Relaxed structures from a DFT study of Co substituting for Si at the coincidence interface of B20 CoSi(001) with Ta-terminated WC-type TaN(0001)

They can include metastable forms and reference structures, such as a clean host or a free molecule. Learned potentials proposed many of the starting structures, and made any amorphous part.

A periodic cell (Co81N63Si79Ta84, net moment 3.9 μB), relaxed in r2SCAN with the first 74 atoms held:
307
Lattice="8.7644 0 0 -4.3822 17.5288 0 -0.3116 -1.0505 22.454" pbc="T T T"
Co 3.882 3.992 0.503
Co -0.502 4.121 0.508
Co 3.947 8.681 0.545
Co -0.561 8.758 0.528
Si 7.466 1.862 0.631
Si 3.067 6.29 0.577
Si -1.336 6.476 0.585
Si 2.982 1.716 0.663
Si 3.086 10.933 0.671
Si -1.466 11.014 0.71
Co -0.606 13.179 0.732
Co -0.593 17.106 0.742
Co 4.016 17.264 0.721
Co 4.055 13.082 0.756
Si 3.081 15.164 0.82
Si 1.692 13.062 0.906
Si -1.637 15.138 0.925
Si 1.684 17.248 0.906
Si 1.688 8.6 0.998
Si 1.69 4.043 1.128
Si 6.053 4.155 1.085
Co 0.833 6.434 1.306
Co 5.19 6.435 1.349
Si 6.054 8.641 1.275
Co 0.816 10.894 1.315
Co 5.2 1.917 1.366
Co 0.803 1.946 1.489
Co 0.853 15.151 1.524
Si -2.711 17.23 1.525
Co 5.17 10.843 1.577
Si -2.705 12.961 1.594
Co -3.662 15.147 1.78
N -0.018 4.941 19.437
N -0.019 -0.039 19.543
N 2.909 -0.026 19.532
N 5.828 0.007 19.532
N 7.292 2.448 19.5
N 1.429 2.474 19.473
N 4.379 2.505 19.486
N 2.913 4.954 19.464
N 5.825 4.983 19.461
N -1.473 7.415 19.494
N 1.437 7.44 19.463
N 4.38 7.473 19.518
N 0.001 9.927 19.483
N 2.921 9.933 19.542
N -2.922 9.959 19.544
N -1.463 12.439 19.6
N 1.44 12.474 19.552
N 4.381 12.469 19.633
N -2.93 14.991 19.624
N 0.008 15.025 19.561
N 2.909 14.967 19.618
Ta -1.467 4.138 20.834
Ta 2.89 1.722 20.862
Ta 2.886 6.648 20.875
Ta -1.422 9.074 20.869
Ta 4.372 -0.806 21.004
Ta 7.263 -0.847 20.96
Ta 0.023 1.628 21.005
Ta 5.803 1.726 21.044
Ta 1.437 4.118 21.017
Ta 4.364 4.226 20.956
Ta 0.008 6.552 20.969
Ta 5.821 6.644 21.05
Ta 1.441 9.048 21.025
Ta 4.381 9.159 21.033
Ta 0.008 11.543 21.02
Ta 2.894 11.606 20.99
Ta -1.439 14.159 20.99
Ta 1.46 -0.855 21.132
Ta 1.414 14.095 21.057
Ta -2.907 11.592 21.153
Ta 4.412 14.145 21.185
Co -1.419 5.434 2.616
Co 2.98 5.405 2.646
Co 7.32 0.994 2.73
Si 3.868 3.238 2.725
Si -0.537 3.275 2.721
Si -0.506 7.724 2.702
Si 3.852 7.704 2.715
Co 2.93 9.846 2.703
Co -1.393 9.887 2.746
Co 3.014 1.007 2.822
Si -0.484 12.097 2.863
Si 3.824 12.082 2.908
Co 2.918 14.159 2.886
Si -0.498 16.386 2.94
Co -1.395 14.203 2.991
Si 3.794 16.439 2.961
Si 0.836 5.474 3.449
Si 5.226 5.481 3.475
Si 0.823 9.881 3.518
Si 5.229 1.049 3.586
Si 0.82 1.075 3.635
Co 1.727 3.212 3.599
Co 6.112 3.205 3.567
Co 1.715 7.628 3.583
Co 6.117 7.646 3.576
Si 5.228 9.879 3.627
Si 0.832 14.223 3.715
Co -2.654 12.006 3.79
Co 1.699 11.967 3.799
Si -3.561 14.23 3.825
Co 1.707 16.335 3.802
Co -2.663 16.367 3.834
Co 3.929 4.147 4.831
Co -0.487 4.177 4.825
Si -1.353 6.313 4.87
Si 3.044 6.295 4.862
Co 3.913 8.537 4.883
Co -0.47 8.57 4.888
Co 3.924 -0.23 5.038
Co 8.271 -0.225 5.04
Si 3.027 1.904 4.976
Si 7.402 1.908 4.96
Si -1.336 10.678 5.05
Si 3.044 10.66 5.043
Co -0.456 12.889 5.078
Co 3.882 12.897 5.075
Si 3.013 15.043 5.152
Si -1.35 15.055 5.165
Si 1.647 4.108 5.683
Si 6.054 4.102 5.696
Co 0.754 6.342 5.736
Co 5.195 6.363 5.742
Si 1.662 8.479 5.74
Co 0.76 1.96 5.83
Co 5.205 1.954 5.837
Si 6.064 8.491 5.779
Si 1.631 -0.275 5.909
Co 5.176 10.723 5.93
Si 1.656 17.227 5.902
Co 0.774 10.723 5.975
Si -2.725 12.856 5.954
Si 1.667 12.851 5.953
Co -3.615 15.103 6.026
Co 0.787 15.093 6.017
Si 3.86 3.285 7.038
Co -1.39 5.398 6.995
Co 2.969 5.418 6.964
Co 7.347 1.043 7.141
Co 2.969 1.056 7.127
Si 3.871 7.649 7.096
Co 2.949 9.766 7.134
Si -0.527 3.291 7.158
Si -0.517 7.641 7.198
Co -1.385 9.751 7.177
Si 3.855 12.008 7.348
Co -1.429 14.172 7.294
Co 2.956 14.162 7.301
Si -0.537 16.437 7.296
Si -0.532 12.012 7.358
Si 3.852 16.448 7.365
Si 5.271 5.503 7.849
Co 1.712 3.273 7.887
Si 0.802 5.441 7.877
Co 1.688 7.562 7.88
Si 5.23 1.137 8.006
Si 0.793 1.16 8.03
Co 6.15 3.23 7.984
Co 6.152 7.568 8.045
Si 5.266 9.847 8.038
Si 0.883 9.732 8.147
Co 1.738 11.92 8.179
Co -2.661 11.983 8.201
Si 0.833 14.249 8.154
Si -3.572 14.267 8.167
Co 1.751 16.407 8.194
Co -2.69 16.45 8.154
Co 3.949 4.216 9.051
Si 2.985 6.336 9.245
Co 3.943 8.536 9.211
Co 3.885 -0.114 9.343
Si 3.004 2.023 9.312
Co -0.561 4.218 9.33
Co 8.228 -0.05 9.519
Co -0.545 8.492 9.468
Co -0.514 12.969 9.481
Co 3.827 12.963 9.505
Si -1.388 15.194 9.629
Si 2.942 10.475 9.819
Si -1.401 10.71 9.766
Si 1.937 4.233 9.931
Si -1.399 6.307 9.947
Si 2.978 15.113 9.868
Si 7.364 2.12 9.957
Si 5.968 4.263 10.036
Co 0.896 2.247 10.143
Co 5.025 2.163 10.122
Co 0.884 6.186 10.068
Co 5.002 6.336 10.082
Si 5.966 -0.046 10.22
Si 1.721 0.051 10.182
Co 1.838 8.297 10.225
Si 5.969 8.415 10.176
Co 0.745 10.596 10.306
Co 5.168 10.672 10.292
Si 1.61 12.809 10.268
Si -2.763 12.99 10.262
Co 0.731 15.206 10.314
Co -3.553 15.28 10.33
Ta 4.34 4.147 12.123
Ta 2.901 6.616 12.148
Ta 2.9 1.593 12.157
Ta 7.327 4.072 12.237
Ta 4.308 9.148 12.23
Ta -1.447 9.268 12.222
Ta -0.021 1.528 12.283
Ta 5.848 1.6 12.332
Ta 1.404 4.139 12.31
Ta -0.026 6.693 12.276
Ta 5.87 6.657 12.303
Ta 2.917 11.67 12.28
Ta -0.013 11.767 12.334
Ta 4.35 14.094 12.343
Ta -1.465 14.179 12.253
Ta 2.928 16.58 12.285
Ta -0.017 16.685 12.293
Ta 1.457 9.231 12.351
Ta 1.477 14.189 12.432
Ta -2.947 11.67 12.45
Ta -2.971 16.601 12.452
N 1.442 2.424 13.705
N 4.361 2.457 13.679
N -0.032 5 13.732
N 2.904 4.973 13.676
N 5.829 4.954 13.674
N -1.474 7.524 13.73
N 1.449 7.493 13.718
N 4.368 7.479 13.707
N -0.016 -0.085 13.832
N 5.827 -0.075 13.775
N 2.903 -0.049 13.773
N 7.306 2.454 13.755
N -0.024 10.03 13.776
N 2.925 9.988 13.773
N 5.825 9.975 13.768
N -1.476 12.512 13.828
N 1.444 12.483 13.822
N -2.936 14.938 13.821
N -0.021 14.999 13.793
N 2.93 14.966 13.847
N 4.376 12.469 13.856
Ta 2.908 1.627 15.148
Ta 1.444 4.131 15.145
Ta 4.366 4.131 15.111
Ta 7.288 4.133 15.145
Ta 2.908 6.641 15.126
Ta -0.014 1.62 15.189
Ta 5.827 1.623 15.182
Ta 5.827 6.641 15.154
Ta -0.016 6.651 15.157
Ta 1.448 9.149 15.196
Ta 4.372 9.14 15.183
Ta -1.475 9.153 15.179
Ta 2.911 11.647 15.234
Ta -0.014 11.657 15.236
Ta -1.471 14.152 15.242
Ta 2.908 16.646 15.231
Ta -0.015 16.654 15.213
Ta -2.931 11.647 15.266
Ta 1.45 14.149 15.265
Ta 4.372 14.14 15.272
Ta -2.932 16.641 15.255
N 1.447 2.462 16.606
N 4.367 2.468 16.597
N 7.289 2.457 16.615
N -0.011 4.964 16.59
N 2.909 4.965 16.576
N 5.823 4.968 16.584
N -1.477 7.467 16.608
N 1.45 7.468 16.603
N 4.37 7.47 16.607
N -0.01 9.974 16.645
N -0.013 -0.049 16.673
N 2.909 -0.042 16.655
N 5.829 -0.041 16.657
N 2.916 9.972 16.653
N 5.828 9.971 16.66
N -1.473 12.482 16.701
N 1.454 12.477 16.692
N 4.372 12.477 16.715
N -2.933 14.975 16.714
N -0.014 14.986 16.69
N 2.916 14.977 16.708
Ta 2.908 1.634 18.047
Ta -1.479 4.13 18.023
Ta 1.447 4.132 18.044
Ta 4.369 4.139 18.033
Ta -0.013 6.625 18.044
Ta 2.911 6.63 18.031
Ta -0.016 1.625 18.079
Ta 5.827 1.636 18.08
Ta 5.827 6.634 18.061
Ta -1.473 9.126 18.065
Ta 1.455 9.13 18.083
Ta 4.375 9.135 18.098
Ta -0.008 11.636 18.121
Ta 2.916 11.636 18.131
Ta 1.451 14.148 18.148
Ta -2.934 16.653 18.148
Ta -0.011 16.665 18.112
Ta 2.908 16.653 18.121
Ta -2.93 11.639 18.165
Ta -1.468 14.147 18.151
Ta 4.374 14.143 18.19

A periodic cell (Co81N63Si79Ta84, net moment 0.9 μB), relaxed in r2SCAN with the first 74 atoms held:
307
Lattice="8.7644 0 0 -4.3822 17.5288 0 -0.3116 -1.0505 22.454" pbc="T T T"
Co 3.882 3.992 0.503
Co -0.502 4.121 0.508
Co 3.947 8.681 0.545
Co -0.561 8.758 0.528
Si 7.466 1.862 0.631
Si 3.067 6.29 0.577
Si -1.336 6.476 0.585
Si 2.982 1.716 0.663
Si 3.086 10.933 0.671
Si -1.466 11.014 0.71
Co -0.606 13.179 0.732
Co -0.593 17.106 0.742
Co 4.016 17.264 0.721
Co 4.055 13.082 0.756
Si 3.081 15.164 0.82
Si 1.692 13.062 0.906
Si -1.637 15.138 0.925
Si 1.684 17.248 0.906
Si 1.688 8.6 0.998
Si 1.69 4.043 1.128
Si 6.053 4.155 1.085
Co 0.833 6.434 1.306
Co 5.19 6.435 1.349
Si 6.054 8.641 1.275
Co 0.816 10.894 1.315
Co 5.2 1.917 1.366
Co 0.803 1.946 1.489
Co 0.853 15.151 1.524
Si -2.711 17.23 1.525
Co 5.17 10.843 1.577
Si -2.705 12.961 1.594
Co -3.662 15.147 1.78
N -0.018 4.941 19.437
N -0.019 -0.039 19.543
N 2.909 -0.026 19.532
N 5.828 0.007 19.532
N 7.292 2.448 19.5
N 1.429 2.474 19.473
N 4.379 2.505 19.486
N 2.913 4.954 19.464
N 5.825 4.983 19.461
N -1.473 7.415 19.494
N 1.437 7.44 19.463
N 4.38 7.473 19.518
N 0.001 9.927 19.483
N 2.921 9.933 19.542
N -2.922 9.959 19.544
N -1.463 12.439 19.6
N 1.44 12.474 19.552
N 4.381 12.469 19.633
N -2.93 14.991 19.624
N 0.008 15.025 19.561
N 2.909 14.967 19.618
Ta -1.467 4.138 20.834
Ta 2.89 1.722 20.862
Ta 2.886 6.648 20.875
Ta -1.422 9.074 20.869
Ta 4.372 -0.806 21.004
Ta 7.263 -0.847 20.96
Ta 0.023 1.628 21.005
Ta 5.803 1.726 21.044
Ta 1.437 4.118 21.017
Ta 4.364 4.226 20.956
Ta 0.008 6.552 20.969
Ta 5.821 6.644 21.05
Ta 1.441 9.048 21.025
Ta 4.381 9.159 21.033
Ta 0.008 11.543 21.02
Ta 2.894 11.606 20.99
Ta -1.439 14.159 20.99
Ta 1.46 -0.855 21.132
Ta 1.414 14.095 21.057
Ta -2.907 11.592 21.153
Ta 4.412 14.145 21.185
Co -1.413 5.429 2.621
Co 2.977 5.4 2.648
Co 7.319 0.995 2.733
Si 3.867 3.24 2.729
Si -0.538 3.27 2.722
Si -0.502 7.729 2.699
Si 3.858 7.709 2.717
Co 2.942 9.839 2.707
Co -1.39 9.893 2.746
Co 3.016 1.012 2.824
Si -0.47 12.106 2.861
Si 3.825 12.087 2.91
Co 2.932 14.171 2.886
Si -0.494 16.391 2.946
Co -1.388 14.21 2.986
Si 3.795 16.441 2.967
Si 0.839 5.484 3.451
Si 5.232 5.485 3.476
Si 0.836 9.905 3.524
Si 0.819 1.076 3.631
Si 5.231 1.052 3.595
Co 1.719 3.205 3.633
Co 6.114 3.209 3.573
Co 1.719 7.632 3.589
Co 6.115 7.648 3.57
Si 5.231 9.881 3.626
Si 0.844 14.226 3.716
Co -2.65 12.009 3.786
Co 1.708 12 3.783
Si -3.558 14.236 3.824
Co 1.712 16.347 3.819
Co -2.666 16.374 3.839
Co -0.464 4.169 4.831
Co 3.932 4.161 4.832
Si -1.343 6.319 4.864
Si 3.052 6.309 4.862
Co 3.915 8.547 4.888
Co -0.461 8.557 4.869
Si 3.043 1.909 4.984
Si 7.396 1.915 4.975
Si -1.325 10.685 5.04
Si 3.038 10.674 5.036
Co 3.925 -0.226 5.053
Co 8.286 -0.2 5.054
Co -0.463 12.91 5.08
Co 3.902 12.901 5.083
Si -1.345 15.062 5.162
Si 3.025 15.051 5.154
Si 1.661 4.136 5.7
Si 6.055 4.105 5.706
Co 0.765 6.364 5.732
Co 5.201 6.372 5.742
Si 1.667 8.506 5.743
Co 5.197 1.946 5.831
Co 0.766 1.992 5.849
Si 6.076 8.495 5.768
Si 1.636 -0.276 5.923
Co 0.787 10.731 5.915
Co 5.187 10.728 5.926
Si 1.672 12.86 5.934
Si 1.665 17.243 5.927
Si -2.708 12.862 5.953
Co -3.61 15.114 6.029
Co 0.798 15.101 6.007
Si 3.873 3.299 7.036
Co -1.367 5.415 6.987
Co 2.985 5.45 6.97
Co 2.939 1.065 7.143
Si 3.886 7.673 7.101
Co 2.971 9.785 7.143
Co 7.395 1.066 7.153
Si -0.527 3.293 7.219
Si -0.518 7.653 7.173
Co -1.393 9.772 7.168
Si -0.511 12.029 7.331
Si 3.87 12.019 7.333
Co -1.41 14.184 7.296
Co 2.974 14.168 7.289
Si -0.519 16.441 7.29
Si 3.876 16.464 7.4
Si 5.294 5.498 7.842
Co 1.726 3.289 7.895
Co 6.121 3.265 7.942
Si 0.818 5.474 7.883
Co 1.689 7.607 7.933
Si 5.291 1.163 8.029
Co 6.161 7.571 8.043
Si 0.829 9.814 8.034
Si 5.27 9.841 8.035
Si 0.744 1.182 8.122
Si 0.852 14.248 8.146
Co -2.632 11.969 8.198
Co 1.732 11.955 8.162
Si -3.55 14.26 8.16
Co 1.77 16.406 8.207
Co -2.677 16.456 8.174
Co 3.972 4.223 9.054
Si 3.047 6.311 9.212
Co 3.941 8.526 9.238
Co 3.93 -0.116 9.311
Si 3.015 2.034 9.308
Co -0.461 4.265 9.349
Co -0.493 8.495 9.419
Co 3.867 12.947 9.5
Co -0.488 12.957 9.493
Si 3.033 10.605 9.644
Si -1.353 15.18 9.613
Co 8.321 -0.2 9.711
Si -1.35 10.702 9.783
Si -1.368 6.31 9.93
Si 3.008 15.09 9.886
Co 7.372 2.071 10.015
Si 6.023 4.186 10.015
Si 1.982 4.273 9.952
Co 0.95 6.268 10.088
Co 5.047 6.311 10.079
Si 1.827 8.353 10.08
Si 1.813 0.048 10.188
Si 6.005 -0.004 10.223
Co 4.982 2.161 10.154
Co 0.98 2.273 10.196
Si 5.988 8.405 10.173
Co 0.847 10.522 10.283
Co 5.196 10.656 10.293
Si 1.641 12.796 10.257
Si -2.73 12.971 10.257
Co -3.495 15.224 10.33
Co 0.755 15.212 10.303
Ta 4.347 4.159 12.12
Ta 2.899 6.622 12.135
Ta 2.892 1.607 12.176
Ta 7.323 4.058 12.221
Ta 4.325 9.141 12.239
Ta -1.447 9.246 12.228
Ta -0.034 1.528 12.269
Ta 5.822 1.59 12.339
Ta 1.393 4.134 12.308
Ta -0.037 6.659 12.287
Ta 5.876 6.653 12.304
Ta 2.928 11.634 12.26
Ta 0.002 11.749 12.314
Ta 4.357 14.076 12.337
Ta -1.458 14.172 12.25
Ta 2.906 16.574 12.297
Ta -0.026 16.681 12.275
Ta 1.457 9.224 12.393
Ta 1.479 14.176 12.418
Ta -2.978 16.601 12.433
Ta -2.941 11.66 12.45
N 1.442 2.426 13.706
N 4.351 2.461 13.685
N 7.299 2.451 13.742
N -0.034 4.989 13.74
N 2.906 4.975 13.668
N 5.824 4.951 13.678
N -1.473 7.515 13.738
N 1.448 7.477 13.725
N 4.374 7.476 13.711
N -0.025 -0.088 13.821
N 2.897 -0.052 13.768
N 5.819 -0.08 13.774
N -0.02 10.021 13.776
N 2.926 9.985 13.781
N 5.829 9.963 13.769
N -1.467 12.504 13.817
N 1.451 12.471 13.811
N -2.937 14.934 13.808
N -0.018 14.994 13.784
N 2.927 14.956 13.843
N 4.381 12.46 13.852
Ta 2.903 1.623 15.15
Ta 1.444 4.128 15.144
Ta 4.364 4.13 15.111
Ta 7.285 4.128 15.143
Ta 2.91 6.636 15.127
Ta -0.017 1.616 15.182
Ta 5.823 1.619 15.181
Ta -0.015 6.645 15.162
Ta 5.827 6.636 15.157
Ta -1.472 9.146 15.183
Ta 1.45 9.142 15.205
Ta 4.373 9.136 15.188
Ta 2.914 11.643 15.232
Ta -0.011 11.652 15.23
Ta -1.47 14.148 15.235
Ta -2.936 16.638 15.247
Ta -0.018 16.649 15.209
Ta 2.905 16.64 15.228
Ta -2.928 11.643 15.264
Ta 1.45 14.143 15.258
Ta 4.373 14.136 15.267
N 1.444 2.46 16.606
N 4.366 2.466 16.598
N 7.287 2.453 16.612
N -0.012 4.96 16.591
N 2.908 4.962 16.577
N 5.822 4.964 16.584
N -1.477 7.464 16.611
N 1.451 7.464 16.607
N 4.37 7.467 16.608
N -0.009 9.972 16.646
N -0.014 -0.052 16.668
N 2.907 -0.046 16.652
N 5.827 -0.044 16.655
N 2.917 9.97 16.656
N 5.829 9.968 16.661
N -1.471 12.479 16.697
N 1.454 12.474 16.688
N 4.373 12.475 16.712
N -2.933 14.973 16.709
N -0.014 14.983 16.686
N 2.915 14.973 16.705
Ta 2.907 1.632 18.047
Ta -1.48 4.127 18.022
Ta 1.447 4.13 18.044
Ta 4.368 4.138 18.033
Ta -0.013 6.623 18.045
Ta 2.911 6.628 18.032
Ta -0.017 1.623 18.076
Ta 5.827 1.634 18.079
Ta 5.827 6.632 18.062
Ta -1.473 9.125 18.066
Ta 1.455 9.129 18.086
Ta 4.376 9.134 18.1
Ta -0.007 11.635 18.119
Ta 2.916 11.635 18.131
Ta -1.468 14.146 18.148
Ta 1.451 14.147 18.146
Ta -2.935 16.651 18.145
Ta -0.012 16.663 18.11
Ta 2.908 16.651 18.119
Ta -2.93 11.639 18.164
Ta 4.374 14.142 18.188

A periodic cell (Co81N63Si79Ta84, net moment 3 μB), relaxed in r2SCAN with the first 74 atoms held:
307
Lattice="8.7644 0 0 -4.3822 17.5288 0 -0.3116 -1.0505 22.454" pbc="T T T"
Co 3.882 3.992 0.503
Co -0.502 4.121 0.508
Co 3.947 8.681 0.545
Co -0.561 8.758 0.528
Si 7.466 1.862 0.631
Si 3.067 6.29 0.577
Si -1.336 6.476 0.585
Si 2.982 1.716 0.663
Si 3.086 10.933 0.671
Si -1.466 11.014 0.71
Co -0.606 13.179 0.732
Co -0.593 17.106 0.742
Co 4.016 17.264 0.721
Co 4.055 13.082 0.756
Si 3.081 15.164 0.82
Si 1.692 13.062 0.906
Si -1.637 15.138 0.925
Si 1.684 17.248 0.906
Si 1.688 8.6 0.998
Si 1.69 4.043 1.128
Si 6.053 4.155 1.085
Co 0.833 6.434 1.306
Co 5.19 6.435 1.349
Si 6.054 8.641 1.275
Co 0.816 10.894 1.315
Co 5.2 1.917 1.366
Co 0.803 1.946 1.489
Co 0.853 15.151 1.524
Si -2.711 17.23 1.525
Co 5.17 10.843 1.577
Si -2.705 12.961 1.594
Co -3.662 15.147 1.78
N -0.018 4.941 19.437
N -0.019 -0.039 19.543
N 2.909 -0.026 19.532
N 5.828 0.007 19.532
N 7.292 2.448 19.5
N 1.429 2.474 19.473
N 4.379 2.505 19.486
N 2.913 4.954 19.464
N 5.825 4.983 19.461
N -1.473 7.415 19.494
N 1.437 7.44 19.463
N 4.38 7.473 19.518
N 0.001 9.927 19.483
N 2.921 9.933 19.542
N -2.922 9.959 19.544
N -1.463 12.439 19.6
N 1.44 12.474 19.552
N 4.381 12.469 19.633
N -2.93 14.991 19.624
N 0.008 15.025 19.561
N 2.909 14.967 19.618
Ta -1.467 4.138 20.834
Ta 2.89 1.722 20.862
Ta 2.886 6.648 20.875
Ta -1.422 9.074 20.869
Ta 4.372 -0.806 21.004
Ta 7.263 -0.847 20.96
Ta 0.023 1.628 21.005
Ta 5.803 1.726 21.044
Ta 1.437 4.118 21.017
Ta 4.364 4.226 20.956
Ta 0.008 6.552 20.969
Ta 5.821 6.644 21.05
Ta 1.441 9.048 21.025
Ta 4.381 9.159 21.033
Ta 0.008 11.543 21.02
Ta 2.894 11.606 20.99
Ta -1.439 14.159 20.99
Ta 1.46 -0.855 21.132
Ta 1.414 14.095 21.057
Ta -2.907 11.592 21.153
Ta 4.412 14.145 21.185
Co -1.415 5.436 2.617
Co 2.978 5.405 2.646
Co 7.321 0.995 2.729
Si 3.868 3.24 2.728
Si -0.535 3.277 2.724
Si -0.502 7.726 2.701
Si 3.85 7.706 2.713
Co 2.931 9.849 2.7
Co -1.391 9.892 2.746
Co 3.018 1.007 2.823
Si -0.479 12.104 2.863
Si 3.824 12.086 2.901
Co 2.925 14.168 2.887
Si -0.492 16.392 2.946
Co -1.389 14.21 2.988
Si 3.788 16.438 2.961
Si 0.837 5.479 3.458
Si 5.226 5.481 3.474
Si 0.827 9.889 3.529
Si 5.231 1.046 3.587
Si 0.825 1.081 3.631
Co 1.729 3.214 3.607
Co 6.105 3.205 3.564
Co 1.718 7.637 3.573
Co 6.113 7.644 3.57
Si 5.227 9.879 3.62
Si 0.838 14.229 3.722
Co -2.659 12.01 3.794
Co 1.703 11.985 3.77
Si -3.559 14.239 3.822
Co 1.71 16.339 3.823
Co -2.664 16.367 3.843
Co -0.49 4.166 4.825
Co 3.929 4.157 4.836
Si -1.345 6.311 4.872
Si 3.035 6.307 4.863
Co 3.912 8.549 4.883
Co -0.481 8.555 4.876
Co 8.287 -0.211 5.046
Si 3.036 1.913 4.973
Si 7.4 1.919 4.955
Si -1.327 10.687 5.037
Si 3.032 10.669 5.031
Co 3.929 -0.221 5.053
Co -0.457 12.909 5.079
Co 3.904 12.892 5.072
Si 3.016 15.042 5.154
Si -1.333 15.06 5.172
Si 1.643 4.129 5.684
Si 6.06 4.11 5.697
Co 0.772 6.36 5.736
Co 5.188 6.37 5.739
Si 1.654 8.496 5.734
Co 0.759 1.969 5.839
Co 5.203 1.957 5.849
Si 6.065 8.49 5.766
Si 1.641 -0.266 5.912
Co 0.78 10.728 5.911
Co 5.185 10.743 5.933
Si 1.666 12.85 5.939
Si 1.655 17.219 5.921
Si -2.702 12.872 5.952
Co -3.606 15.12 6.018
Co 0.795 15.083 6.059
Si 3.858 3.304 7.035
Co -1.401 5.42 7.006
Co 2.965 5.443 6.971
Co 7.357 1.047 7.133
Co 2.963 1.066 7.134
Si 3.869 7.668 7.102
Co 2.959 9.777 7.128
Si -0.528 3.314 7.16
Si -0.538 7.646 7.165
Co -1.416 9.779 7.157
Si -0.506 12.034 7.341
Si 3.859 12.014 7.326
Co -1.414 14.174 7.321
Co 2.973 14.155 7.284
Si -0.524 16.433 7.313
Si 3.858 16.451 7.379
Si 5.271 5.515 7.845
Co 1.707 3.286 7.89
Si 0.792 5.47 7.876
Co 1.676 7.606 7.933
Si 5.243 1.149 8.015
Si 0.786 1.18 8.042
Co 6.154 3.237 7.987
Co 6.137 7.587 8.038
Si 0.812 9.803 8.021
Si 5.254 9.838 8.036
Co 1.726 11.927 8.145
Si -3.554 14.296 8.148
Co -2.628 11.96 8.198
Co 1.765 16.411 8.21
Co -2.686 16.476 8.161
Si 0.904 14.208 8.255
Co 3.964 4.221 9.053
Si 3.015 6.307 9.215
Co 3.903 8.545 9.239
Co 3.878 -0.09 9.334
Si 3.006 2.046 9.326
Co -0.549 4.243 9.343
Co -0.517 8.5 9.405
Co 8.229 -0.036 9.526
Co -0.538 12.965 9.529
Co 3.943 12.965 9.459
Si -1.386 15.205 9.62
Si 3.004 10.651 9.679
Si -1.362 10.713 9.792
Si 1.948 4.257 9.939
Si -1.39 6.335 9.939
Si 7.368 2.141 9.972
Si 5.977 4.286 10.044
Si 2.932 14.996 9.96
Co 5.034 2.174 10.127
Co 0.898 2.27 10.149
Co 0.916 6.246 10.071
Co 5.005 6.357 10.082
Si 1.789 8.344 10.084
Si 5.966 -0.028 10.223
Si 1.714 0.074 10.187
Si 5.97 8.429 10.166
Co 0.815 10.513 10.275
Co 5.182 10.666 10.284
Si -2.74 13.002 10.262
Co -3.552 15.308 10.321
Co 0.699 15.294 10.329
Co 1.699 12.838 10.378
Ta 4.341 4.152 12.123
Ta 2.894 6.631 12.137
Ta 2.899 1.597 12.161
Ta 7.32 4.064 12.246
Ta 4.325 9.143 12.24
Ta -1.44 9.253 12.224
Ta -1.445 14.182 12.249
Ta -0.02 1.526 12.281
Ta 5.847 1.601 12.339
Ta 1.403 4.144 12.309
Ta -0.04 6.665 12.286
Ta 5.87 6.652 12.304
Ta 2.934 11.621 12.284
Ta 0.008 11.742 12.31
Ta 4.338 14.087 12.325
Ta 2.92 16.579 12.282
Ta -0.017 16.687 12.302
Ta 1.454 9.226 12.398
Ta -2.941 11.663 12.438
Ta 1.478 14.172 12.399
Ta -2.97 16.592 12.446
N 1.442 2.424 13.705
N 4.359 2.457 13.681
N 5.827 4.95 13.68
N -0.036 4.993 13.74
N 2.906 4.975 13.668
N -1.474 7.514 13.738
N 1.448 7.477 13.729
N 4.372 7.473 13.712
N -0.015 -0.091 13.827
N 2.899 -0.051 13.775
N 5.826 -0.078 13.778
N 7.305 2.449 13.758
N -0.02 10.018 13.78
N 2.923 9.983 13.792
N 5.827 9.964 13.766
N -1.464 12.507 13.812
N 1.446 12.476 13.806
N 4.377 12.46 13.848
N -2.937 14.933 13.813
N -0.022 14.996 13.792
N 2.929 14.954 13.834
Ta 2.906 1.625 15.148
Ta 1.444 4.127 15.146
Ta 4.365 4.128 15.112
Ta 2.91 6.636 15.129
Ta -0.014 1.616 15.188
Ta 5.827 1.619 15.185
Ta 7.287 4.127 15.15
Ta -0.015 6.645 15.163
Ta 5.828 6.636 15.158
Ta -1.473 9.148 15.182
Ta 1.45 9.141 15.209
Ta 4.373 9.136 15.188
Ta 2.913 11.644 15.235
Ta -0.012 11.653 15.229
Ta -1.47 14.148 15.235
Ta -0.016 16.65 15.215
Ta 2.908 16.64 15.227
Ta -2.928 11.644 15.259
Ta 1.449 14.145 15.254
Ta 4.374 14.136 15.263
Ta -2.933 16.637 15.252
N 1.446 2.46 16.606
N 4.367 2.466 16.598
N 7.289 2.453 16.617
N -0.011 4.961 16.593
N 2.909 4.962 16.578
N 5.822 4.964 16.586
N -1.477 7.464 16.611
N 1.451 7.463 16.609
N 4.37 7.467 16.609
N -0.009 9.972 16.646
N -0.014 -0.052 16.671
N 2.908 -0.045 16.654
N 5.83 -0.044 16.657
N 2.917 9.97 16.658
N 5.829 9.969 16.66
N -1.472 12.479 16.697
N 1.453 12.475 16.686
N 4.375 12.475 16.712
N -2.933 14.972 16.71
N -0.014 14.982 16.686
N 2.916 14.973 16.702
Ta 2.908 1.632 18.048
Ta -1.479 4.128 18.024
Ta 1.447 4.13 18.045
Ta 4.368 4.138 18.033
Ta -0.013 6.623 18.046
Ta 2.911 6.628 18.033
Ta -0.016 1.623 18.079
Ta 5.827 1.634 18.081
Ta 5.827 6.632 18.063
Ta -1.473 9.126 18.066
Ta 1.455 9.129 18.087
Ta 4.376 9.134 18.1
Ta -0.007 11.635 18.119
Ta 2.916 11.636 18.131
Ta -1.467 14.145 18.148
Ta 1.452 14.146 18.144
Ta -2.935 16.651 18.146
Ta -0.012 16.663 18.111
Ta 2.908 16.65 18.119
Ta -2.93 11.639 18.163
Ta 4.375 14.142 18.187
